Relaxed structures from a DFT study of Al(Me-amd)(CH3)2 adsorbed on Ni(111)

They can include metastable forms and reference structures, such as a clean host or a free molecule. Learned potentials proposed many of the starting structures, and made any amorphous part.

A slab (AlC6H15N2Ni64, net moment 38.2 μB), relaxed in rev-vdW-DF2 with the first 32 atoms held:
88
Lattice="9.8909 0 0 -4.9455 8.5658 0 0 0 25" pbc="T T F"
Ni 0 0 6
Ni 2.473 0 6
Ni 4.946 0 6
Ni 7.418 0 6
Ni -1.236 2.141 6
Ni 1.236 2.141 6
Ni 3.709 2.141 6
Ni 6.182 2.141 6
Ni -2.473 4.283 6
Ni 0 4.283 6
Ni 2.473 4.283 6
Ni 4.946 4.283 6
Ni -3.709 6.424 6
Ni -1.236 6.424 6
Ni 1.236 6.424 6
Ni 3.709 6.424 6
Ni 0 1.428 8.019
Ni 2.473 1.428 8.019
Ni 4.946 1.428 8.019
Ni 7.418 1.428 8.019
Ni -1.236 3.569 8.019
Ni 1.236 3.569 8.019
Ni 3.709 3.569 8.019
Ni 6.182 3.569 8.019
Ni -2.473 5.71 8.019
Ni 0 5.71 8.019
Ni 2.473 5.71 8.019
Ni 4.946 5.71 8.019
Ni -3.709 7.852 8.019
Ni -1.236 7.852 8.019
Ni 1.236 7.852 8.019
Ni 3.709 7.852 8.019
Ni 1.246 0.721 10.017
Ni 3.728 0.697 10.028
Ni 6.184 0.699 10.044
Ni 8.658 0.708 10.018
Ni 7.415 2.838 10.03
Ni 0.014 2.869 10.012
Ni 2.474 2.872 9.999
Ni -1.234 4.989 10.015
Ni -2.477 7.131 10.02
Ni 0.01 7.139 10.039
Ni 2.482 7.133 10.041
Ni 4.947 7.13 10.019
Ni 4.975 2.851 10.085
Ni 1.255 5.036 10.07
Ni 3.738 4.97 10.067
Ni 6.167 4.971 10.061
Ni 3.647 2.12 11.949
Ni -1.162 2.154 11.982
Ni 1.242 2.151 12.018
Ni -2.449 4.27 12
Ni 0.012 4.301 12.02
Ni 2.456 4.293 12.03
Ni -1.287 6.389 11.989
Ni 3.737 6.394 12.005
Ni 6.172 6.401 12.014
Ni -4.914 8.556 12.01
Ni -2.517 8.555 12.017
Ni 6.285 2.076 12.119
Ni -0.111 8.564 12.101
Ni 2.579 8.557 12.085
Ni 1.233 6.507 12.178
Ni 4.943 4.206 12.348
N 0.787 7.819 13.621
C 6.854 0.095 13.948
Al 4.705 2.245 14.016
N 6.541 1.495 14.089
H 8.584 2.069 14.399
C 4.983 4.487 14.366
H 5.681 5.341 14.357
H -0.816 6.716 14.441
H 7.387 3.342 14.673
H 3.996 4.829 14.711
C 7.573 2.27 14.804
H 2.999 7.003 14.76
C 0.128 7.17 14.779
H 3.871 8.537 14.904
C 2.878 8.076 14.963
H 5.393 3.859 15.192
H 0.76 6.379 15.214
H 3.057 0.869 15.447
C 3.579 1.828 15.584
H -0.096 7.922 15.556
H 2.805 2.606 15.688
H 7.569 2.028 15.882
H 2.495 8.203 15.995
H 4.148 1.785 16.528

A slab (AlC6H15N2Ni64, net moment 38.8 μB), relaxed in rev-vdW-DF2 with the first 32 atoms held:
88
Lattice="9.8909 0 0 -4.9455 8.5658 0 0 0 25" pbc="T T F"
Ni 0 0 6
Ni 2.473 0 6
Ni 4.946 0 6
Ni 7.418 0 6
Ni -1.236 2.141 6
Ni 1.236 2.141 6
Ni 3.709 2.141 6
Ni 6.182 2.141 6
Ni -2.473 4.283 6
Ni 0 4.283 6
Ni 2.473 4.283 6
Ni 4.946 4.283 6
Ni -3.709 6.424 6
Ni -1.236 6.424 6
Ni 1.236 6.424 6
Ni 3.709 6.424 6
Ni 0 1.428 8.019
Ni 2.473 1.428 8.019
Ni 4.946 1.428 8.019
Ni 7.418 1.428 8.019
Ni -1.236 3.569 8.019
Ni 1.236 3.569 8.019
Ni 3.709 3.569 8.019
Ni 6.182 3.569 8.019
Ni -2.473 5.71 8.019
Ni 0 5.71 8.019
Ni 2.473 5.71 8.019
Ni 4.946 5.71 8.019
Ni -3.709 7.852 8.019
Ni -1.236 7.852 8.019
Ni 1.236 7.852 8.019
Ni 3.709 7.852 8.019
Ni 1.239 0.731 10.044
Ni 3.711 0.727 10.049
Ni 6.186 0.71 10.014
Ni 8.66 0.715 10.015
Ni 7.425 2.854 10.009
Ni -1.217 4.982 10.045
Ni 1.22 4.981 10.047
Ni 3.719 4.995 9.999
Ni 6.188 4.989 10.022
Ni -2.469 7.136 10.018
Ni 0.004 7.132 10.019
Ni 2.474 7.125 10.026
Ni 4.95 7.134 10.02
Ni 2.478 2.833 10.076
Ni 4.923 2.844 10.059
Ni 0.028 2.865 10.102
Ni 6.2 2.134 11.994
Ni 8.629 2.118 11.995
Ni 2.501 4.311 11.964
Ni 4.947 4.3 12.012
Ni 7.395 4.277 11.999
Ni -1.247 6.444 11.998
Ni 1.249 6.43 12.029
Ni 3.715 6.422 12.024
Ni 6.178 6.418 12.026
Ni -2.473 8.528 11.996
Ni 0.018 8.548 11.997
Ni 4.933 8.54 11.997
Ni 2.474 8.552 12.016
Ni 1.237 2.099 12.194
Ni 3.728 2.143 12.231
Ni -0.044 4.319 12.258
Al 1.494 3.92 14.042
N 3.676 1.819 14.151
H -1.628 4.243 14.159
N 1.361 1.925 14.27
C -0.575 4.55 14.288
H -0.733 1.816 14.412
H 5.688 2.341 14.354
H -0.557 5.614 14.569
H 0.078 0.281 14.746
H 5.345 0.657 14.806
C 2.572 1.495 14.786
C 0.147 1.372 14.899
C 4.955 1.69 14.856
H -0.288 3.985 15.208
H 3.506 4.574 15.518
C 2.415 4.698 15.605
H 2.214 5.78 15.655
H 4.877 2.011 15.907
H 0.101 1.594 15.98
H -3.062 8.427 15.978
C 2.578 0.709 16.067
H 3.57 0.31 16.293
H 2.09 4.25 16.561
H 2.239 1.323 16.917

A slab (AlC6H15N2Ni64, net moment 39.1 μB), relaxed in rev-vdW-DF2 with the first 32 atoms held:
88
Lattice="9.8909 0 0 -4.9455 8.5658 0 0 0 25" pbc="T T F"
Ni 0 0 6
Ni 2.473 0 6
Ni 4.946 0 6
Ni 7.418 0 6
Ni -1.236 2.141 6
Ni 1.236 2.141 6
Ni 3.709 2.141 6
Ni 6.182 2.141 6
Ni -2.473 4.283 6
Ni 0 4.283 6
Ni 2.473 4.283 6
Ni 4.946 4.283 6
Ni -3.709 6.424 6
Ni -1.236 6.424 6
Ni 1.236 6.424 6
Ni 3.709 6.424 6
Ni 0 1.428 8.019
Ni 2.473 1.428 8.019
Ni 4.946 1.428 8.019
Ni 7.418 1.428 8.019
Ni -1.236 3.569 8.019
Ni 1.236 3.569 8.019
Ni 3.709 3.569 8.019
Ni 6.182 3.569 8.019
Ni -2.473 5.71 8.019
Ni 0 5.71 8.019
Ni 2.473 5.71 8.019
Ni 4.946 5.71 8.019
Ni -3.709 7.852 8.019
Ni -1.236 7.852 8.019
Ni 1.236 7.852 8.019
Ni 3.709 7.852 8.019
Ni 1.238 0.707 10.024
Ni 3.712 0.709 10.014
Ni 6.189 0.705 10.026
Ni 8.658 0.706 10.017
Ni 4.948 2.849 10.024
Ni 7.421 2.847 10.028
Ni 0.008 2.852 10.024
Ni 2.477 2.858 10.025
Ni -1.231 4.994 10.019
Ni 3.712 5.01 10.049
Ni 6.184 4.994 10.017
Ni -2.468 7.138 10.014
Ni 1.244 5.015 10.055
Ni 0.028 7.127 10.06
Ni 2.479 7.123 10.097
Ni 4.924 7.125 10.056
Ni 0.009 0.013 12.008
Ni 4.94 0.021 12.017
Ni 7.422 0.037 12.029
Ni -1.228 2.147 12.02
Ni 1.24 2.132 12.029
Ni 3.709 2.135 12.02
Ni 6.185 2.14 12.04
Ni 2.476 4.247 12.005
Ni -0.007 4.264 12.003
Ni 4.964 4.257 12
Ni 7.421 4.274 12.015
Ni -3.684 6.421 11.997
Ni -1.251 6.421 11.999
Ni -2.47 8.565 12.013
Ni 1.225 6.416 12.233
Ni 3.724 6.414 12.213
N 3.659 6.139 14.129
Al 1.196 8.328 14.222
N 1.334 6.277 14.258
H 5.696 6.613 14.269
H -0.755 6.086 14.396
H 8.708 0.359 14.735
H 0.12 4.57 14.71
C 2.556 5.897 14.796
C 4.944 6.035 14.832
H -1.43 8.389 14.787
H 5.298 4.99 14.882
C 0.138 5.662 14.877
C 4.455 0.228 15.19
C 7.719 0.511 15.19
H 4.359 1.326 15.2
H 7.569 1.599 15.298
H 4.892 6.464 15.845
H 0.07 5.873 15.956
H 1.927 4.344 16.125
H 7.737 0.076 16.209
C 2.562 5.242 16.151
H -0.389 8.456 16.24
H 3.564 4.934 16.456
H 2.146 5.913 16.919

A slab (AlC6H15N2Ni64, net moment 38.1 μB), relaxed in rev-vdW-DF2 with the first 32 atoms held:
88
Lattice="9.8909 0 0 -4.9455 8.5658 0 0 0 25" pbc="T T F"
Ni 0 0 6
Ni 2.473 0 6
Ni 4.946 0 6
Ni 7.418 0 6
Ni -1.236 2.141 6
Ni 1.236 2.141 6
Ni 3.709 2.141 6
Ni 6.182 2.141 6
Ni -2.473 4.283 6
Ni 0 4.283 6
Ni 2.473 4.283 6
Ni 4.946 4.283 6
Ni -3.709 6.424 6
Ni -1.236 6.424 6
Ni 1.236 6.424 6
Ni 3.709 6.424 6
Ni 0 1.428 8.019
Ni 2.473 1.428 8.019
Ni 4.946 1.428 8.019
Ni 7.418 1.428 8.019
Ni -1.236 3.569 8.019
Ni 1.236 3.569 8.019
Ni 3.709 3.569 8.019
Ni 6.182 3.569 8.019
Ni -2.473 5.71 8.019
Ni 0 5.71 8.019
Ni 2.473 5.71 8.019
Ni 4.946 5.71 8.019
Ni -3.709 7.852 8.019
Ni -1.236 7.852 8.019
Ni 1.236 7.852 8.019
Ni 3.709 7.852 8.019
Ni 1.242 0.732 10.033
Ni 3.73 0.692 10.039
Ni 6.176 0.691 10.041
Ni 8.671 0.724 10.008
Ni 2.481 2.848 10.024
Ni 4.956 2.848 10.015
Ni 7.431 2.847 10.015
Ni -1.218 4.988 10.036
Ni 6.184 4.993 10.015
Ni -2.469 7.128 10.018
Ni -0.002 7.116 10.021
Ni 2.486 7.126 10.024
Ni 4.946 7.135 10.025
Ni 0.022 2.889 10.083
Ni 1.252 5 10.092
Ni 3.696 4.978 10.062
Ni 7.498 0.04 11.986
Ni -1.231 2.147 12.015
Ni 3.775 2.091 11.984
Ni 6.202 2.124 12.012
Ni 4.978 4.264 12.024
Ni 7.391 4.253 11.995
Ni 6.155 6.41 12.014
Ni -2.496 8.542 11.987
Ni -4.937 8.557 12.02
Ni 1.246 2.13 12.077
Ni -1.32 6.399 12.085
Ni 3.737 6.4 12.051
Ni 1.32 6.525 12.058
Ni -0.021 8.502 12.116
Ni 2.52 4.192 12.16
Ni -0.04 4.359 12.198
N 0.402 7.306 13.661
H 1.628 2.041 13.809
C 2.243 3.011 13.847
C -0.689 6.391 13.947
Al 1.794 5.331 14.049
N -0.153 5.06 14.125
H 3.246 2.684 14.183
H 6.728 0.093 14.508
H -1.97 4.061 14.638
H -2.04 7.889 14.691
H 1.778 3.408 14.785
C 0.82 8.199 14.774
H 5.032 0.44 14.933
H -0.484 3.135 14.904
H -2.635 6.233 14.892
C -1.736 6.862 14.936
C -0.921 4.14 14.974
C 2.785 5.712 15.712
H 3.241 6.712 15.682
H 0.935 7.632 15.713
H 3.607 4.985 15.811
H -0.904 4.467 16.029
H -1.345 6.842 15.972
H 2.167 5.647 16.622

A slab (AlC6H15N2Ni64, net moment 38 μB), relaxed in rev-vdW-DF2 with the first 32 atoms held:
88
Lattice="9.8909 0 0 -4.9455 8.5658 0 0 0 25" pbc="T T F"
Ni 0 0 6
Ni 2.473 0 6
Ni 4.946 0 6
Ni 7.418 0 6
Ni -1.236 2.141 6
Ni 1.236 2.141 6
Ni 3.709 2.141 6
Ni 6.182 2.141 6
Ni -2.473 4.283 6
Ni 0 4.283 6
Ni 2.473 4.283 6
Ni 4.946 4.283 6
Ni -3.709 6.424 6
Ni -1.236 6.424 6
Ni 1.236 6.424 6
Ni 3.709 6.424 6
Ni 0 1.428 8.019
Ni 2.473 1.428 8.019
Ni 4.946 1.428 8.019
Ni 7.418 1.428 8.019
Ni -1.236 3.569 8.019
Ni 1.236 3.569 8.019
Ni 3.709 3.569 8.019
Ni 6.182 3.569 8.019
Ni -2.473 5.71 8.019
Ni 0 5.71 8.019
Ni 2.473 5.71 8.019
Ni 4.946 5.71 8.019
Ni -3.709 7.852 8.019
Ni -1.236 7.852 8.019
Ni 1.236 7.852 8.019
Ni 3.709 7.852 8.019
Ni 1.243 0.704 10.008
Ni 3.72 0.702 10.011
Ni 6.194 0.719 10.03
Ni 8.66 0.713 10.014
Ni 0.005 2.862 10.027
Ni 2.485 2.851 10.007
Ni 4.958 2.869 10.048
Ni 7.419 2.87 10.047
Ni -1.244 4.993 10.031
Ni 1.229 4.995 10.024
Ni 3.723 5.006 10.032
Ni -2.492 7.114 10.045
Ni 0.007 7.138 10.015
Ni 2.5 7.128 10.042
Ni 4.959 7.115 10.048
Ni 6.189 4.981 10.126
Ni 0.011 0.021 11.991
Ni 2.494 0.004 12
Ni 4.967 0.003 12.027
Ni 7.428 0.001 12.023
Ni 1.254 2.117 11.994
Ni 3.708 2.089 11.996
Ni 6.195 2.136 12.05
Ni 8.668 2.095 12.004
Ni 2.442 4.273 11.96
Ni -1.208 6.462 11.986
Ni 1.265 6.45 12.002
Ni 4.861 4.224 12.129
Ni 0.024 4.293 12.057
Ni -2.385 4.253 12.204
Ni -3.692 6.447 12.178
Ni 3.745 6.448 12.18
C -1.127 4.329 13.828
H 0.031 4.413 13.765
N 4.291 4.655 13.998
C 4.358 6.09 14.064
N 5.785 6.37 14.105
Al 6.229 4.438 14.2
H -1.239 3.424 14.444
H 2.231 4.185 14.373
H -1.316 5.217 14.465
H 3.404 2.867 14.617
H -4.082 8.454 14.593
C 3.25 3.948 14.739
H -2.548 7.583 14.796
H 2.41 6.543 14.877
C -3.637 7.495 14.917
H 3.55 7.897 14.921
C 3.462 6.811 15.045
H 3.302 4.2 15.814
H 6.757 2.561 15.887
C 6.536 3.637 15.979
H -3.868 7.332 15.986
H 3.736 6.548 16.086
H 7.378 4.101 16.515
H 5.64 3.736 16.612
